Relaxed structures: R-3m CdCl2(0001) on F-43m ZnSe(111)B

4 cells of CdCl2(0001) on 4 of ZnSe(111)B, with [11-20] along [10-1]; the film is strained by +3.9% and +3.9% in the plane and −3.9% along its normal. The learned potential PET-MAD placed the film on the substrate, for up to three pairs of terminations. DFT then relaxed up to 6 Å on each side of the interface, with the rest of the substrate held and the rest of the film rigid, and the same atoms of each slab alone.

The interface (16 Cd, 32 Cl, 28 Se and 28 Zn atoms), relaxed in r2SCAN+rVV10:
104
Lattice="7.9828 0 0 3.9914 6.9133 0 0 0 56" pbc="T T F"
Zn 7.977 2.47 6.748
Zn 6.133 5.679 6.744
Zn 9.837 5.685 6.746
Se 3.99 0.205 6.817
Se 2.165 3.359 6.815
Se 5.807 3.357 6.813
Se 0.002 0.001 6.859
Zn 0.001 0.002 9.345
Zn 3.992 0.012 9.263
Zn 2.005 3.452 9.263
Zn 5.976 3.452 9.261
Se 1.999 1.155 10.125
Se 5.983 1.155 10.125
Se 3.99 4.605 10.125
Se 7.981 4.609 10.106
Zn 1.996 1.152 12.564
Zn 5.987 1.152 12.564
Zn 3.991 4.609 12.564
Zn 7.983 4.609 12.564
Se 3.991 2.304 13.379
Se 7.983 2.304 13.379
Se 5.987 5.761 13.379
Se 9.979 5.761 13.379
Zn 3.991 2.304 15.823
Zn 7.983 2.304 15.823
Zn 5.987 5.761 15.823
Zn 9.979 5.761 15.823
Se 0 0 16.637
Se 3.991 0 16.637
Se 1.996 3.457 16.637
Se 5.987 3.457 16.637
Zn 0 0 19.082
Zn 3.991 0 19.082
Zn 1.996 3.457 19.082
Zn 5.987 3.457 19.082
Se 1.996 1.152 19.896
Se 5.987 1.152 19.896
Se 3.991 4.609 19.896
Se 7.983 4.609 19.896
Zn 1.996 1.152 22.341
Zn 5.987 1.152 22.341
Zn 3.991 4.609 22.341
Zn 7.983 4.609 22.341
Se 3.987 2.305 23.124
Se 7.985 2.306 23.122
Se 9.977 5.757 23.124
Se 5.985 5.761 23.238
Zn 8.11 2.381 25.548
Zn 3.871 2.384 25.55
Zn 9.985 5.621 25.551
Zn 6 5.771 25.699
Se 4.044 0.033 26.472
Se 7.938 0.031 26.464
Se 5.989 3.407 26.464
Se 9.979 3.459 26.6
Zn 5.997 1.161 27.364
Cl 1.984 1.106 29.728
Cl 4.025 4.644 29.729
Cl 7.926 4.641 29.728
Cl 5.978 1.16 29.768
Cd 9.968 3.464 30.928
Cd 5.975 3.527 31.135
Cd 4.035 6.89 31.137
Cd 7.917 6.888 31.134
Cl 3.977 2.313 32.397
Cl 7.978 2.317 32.398
Cl 9.968 5.764 32.397
Cl 5.977 5.769 32.541
Cl 3.981 0.007 35.302
Cl 7.972 0.007 35.302
Cl 5.977 3.464 35.302
Cl 9.968 3.464 35.302
Cd 3.981 2.312 36.664
Cd 7.972 2.312 36.664
Cd 5.977 5.768 36.664
Cd 9.968 5.768 36.664
Cl 1.985 1.16 38.026
Cl 5.976 1.16 38.026
Cl 3.98 4.616 38.026
Cl 7.972 4.616 38.026
Cl 3.981 2.312 40.867
Cl 7.972 2.312 40.867
Cl 5.977 5.768 40.867
Cl 9.968 5.768 40.867
Cd 1.985 1.159 42.23
Cd 5.977 1.159 42.23
Cd 3.981 4.616 42.23
Cd 7.972 4.616 42.23
Cl 3.98 0.007 43.591
Cl 7.972 0.007 43.591
Cl 5.976 3.464 43.591
Cl 9.967 3.464 43.591
Cl 1.983 1.159 46.498
Cl 5.974 1.159 46.498
Cl 3.978 4.615 46.498
Cl 7.97 4.615 46.498
Cd 3.979 0.007 47.856
Cd 7.97 0.007 47.856
Cd 5.975 3.463 47.856
Cd 9.966 3.463 47.856
Cl 3.977 2.313 49.222
Cl 7.969 2.313 49.222
Cl 5.973 5.769 49.222
Cl 9.964 5.769 49.222

The strained slab of R-3m CdCl2(0001) alone (16 Cd and 32 Cl atoms), relaxed in r2SCAN+rVV10:
48
Lattice="7.9828 0 0 3.9914 6.9133 0 0 0 33.6" pbc="T T F"
Cl 1.976 1.16 7.026
Cl 5.967 1.16 7.026
Cl 3.972 4.617 7.026
Cl 7.963 4.617 7.026
Cd 3.973 0.01 8.392
Cd 7.965 0.01 8.392
Cd 5.969 3.466 8.392
Cd 9.96 3.466 8.392
Cl 3.972 2.314 9.749
Cl 7.964 2.314 9.749
Cl 5.968 5.771 9.749
Cl 9.96 5.771 9.749
Cl 3.974 0.008 12.655
Cl 7.965 0.008 12.655
Cl 5.97 3.465 12.655
Cl 9.961 3.465 12.655
Cd 3.974 2.312 14.017
Cd 7.965 2.312 14.017
Cd 5.969 5.769 14.017
Cd 9.961 5.769 14.017
Cl 1.978 1.161 15.379
Cl 5.969 1.161 15.379
Cl 3.973 4.617 15.379
Cl 7.965 4.617 15.379
Cl 3.974 2.312 18.22
Cl 7.965 2.312 18.22
Cl 5.97 5.769 18.22
Cl 9.961 5.769 18.22
Cd 1.978 1.16 19.582
Cd 5.969 1.16 19.582
Cd 3.974 4.617 19.582
Cd 7.965 4.617 19.582
Cl 3.973 0.008 20.944
Cl 7.965 0.008 20.944
Cl 5.969 3.465 20.944
Cl 9.96 3.465 20.944
Cl 1.976 1.16 23.851
Cl 5.967 1.16 23.851
Cl 3.971 4.616 23.851
Cl 7.963 4.616 23.851
Cd 3.972 0.007 25.209
Cd 7.963 0.007 25.209
Cd 5.968 3.464 25.209
Cd 9.959 3.464 25.209
Cl 3.97 2.313 26.575
Cl 7.962 2.313 26.575
Cl 5.966 5.77 26.575
Cl 9.957 5.77 26.575

The interface (16 Cd, 32 Cl, 28 Se and 28 Zn atoms), relaxed in r2SCAN+rVV10:
104
Lattice="7.9828 0 0 3.9914 6.9133 0 0 0 60.48" pbc="T T F"
Se 9.933 5.75 7.875
Zn 11.704 6.755 9.348
Zn 9.974 3.702 9.393
Zn 8.177 6.793 9.423
Se 1.98 1.144 9.948
Zn 5.991 3.458 10.302
Se 5.993 1.154 10.538
Se 3.992 4.61 10.531
Se 7.986 4.613 10.552
Zn 1.994 1.152 12.602
Zn 3.996 4.604 12.949
Zn 5.989 1.159 12.955
Zn 7.978 4.607 12.964
Se 3.991 2.304 13.679
Se 7.983 2.304 13.679
Se 5.987 5.761 13.679
Se 9.979 5.761 13.679
Zn 3.991 2.304 16.123
Zn 7.983 2.304 16.123
Zn 5.987 5.761 16.123
Zn 9.979 5.761 16.123
Se 0 0 16.938
Se 3.991 0 16.938
Se 1.996 3.457 16.938
Se 5.987 3.457 16.938
Zn 0 0 19.382
Zn 3.991 0 19.382
Zn 1.996 3.457 19.382
Zn 5.987 3.457 19.382
Se 1.996 1.152 20.197
Se 5.987 1.152 20.197
Se 3.991 4.609 20.197
Se 7.983 4.609 20.197
Zn 1.996 1.152 22.641
Zn 5.987 1.152 22.641
Zn 3.991 4.609 22.641
Zn 7.983 4.609 22.641
Se 3.991 2.304 23.456
Se 7.983 2.304 23.456
Se 5.987 5.761 23.456
Se 9.979 5.761 23.456
Zn 4.012 2.321 25.901
Zn 7.966 2.323 25.901
Zn 5.99 5.745 25.901
Zn 9.981 5.767 25.891
Se 0.017 0.016 26.721
Se 3.976 0.015 26.722
Se 1.996 3.443 26.725
Se 5.987 3.463 26.691
Zn 5.986 3.47 29.134
Zn 9.977 3.977 29.101
Zn 8.424 6.672 29.099
Zn 11.534 6.673 29.096
Se 5.988 1.221 30.12
Se 4.039 4.596 30.12
Se 7.931 4.594 30.12
Cl 3.962 2.325 33.095
Cl 8.01 2.325 33.097
Cl 5.987 5.835 33.095
Cl 9.977 5.799 33.088
Cd 5.987 1.189 34.417
Cd 3.989 4.65 34.415
Cd 7.985 4.649 34.416
Cd 1.996 1.192 34.52
Cl 4.008 0.031 35.804
Cl 7.967 0.031 35.805
Cl 5.987 3.498 35.763
Cl 9.98 3.515 35.804
Cl 1.995 1.2 38.662
Cl 5.987 1.2 38.662
Cl 3.991 4.657 38.662
Cl 7.983 4.657 38.662
Cd 3.991 0.048 40.024
Cd 7.982 0.048 40.024
Cd 5.987 3.505 40.024
Cd 9.978 3.505 40.024
Cl 3.991 2.353 41.386
Cl 7.982 2.353 41.386
Cl 5.986 5.809 41.386
Cl 9.978 5.809 41.386
Cl 3.991 0.048 44.227
Cl 7.983 0.048 44.227
Cl 5.987 3.505 44.227
Cl 9.978 3.505 44.227
Cd 3.991 2.352 45.589
Cd 7.982 2.352 45.589
Cd 5.987 5.809 45.589
Cd 9.978 5.809 45.589
Cl 1.995 1.2 46.951
Cl 5.986 1.2 46.951
Cl 3.991 4.657 46.951
Cl 7.982 4.657 46.951
Cl 3.989 2.352 49.858
Cl 7.98 2.352 49.858
Cl 5.984 5.808 49.858
Cl 9.976 5.808 49.858
Cd 1.994 1.2 51.215
Cd 5.985 1.2 51.215
Cd 3.989 4.656 51.215
Cd 7.981 4.656 51.215
Cl 3.987 0.049 52.581
Cl 7.979 0.049 52.581
Cl 5.983 3.506 52.581
Cl 9.975 3.506 52.581
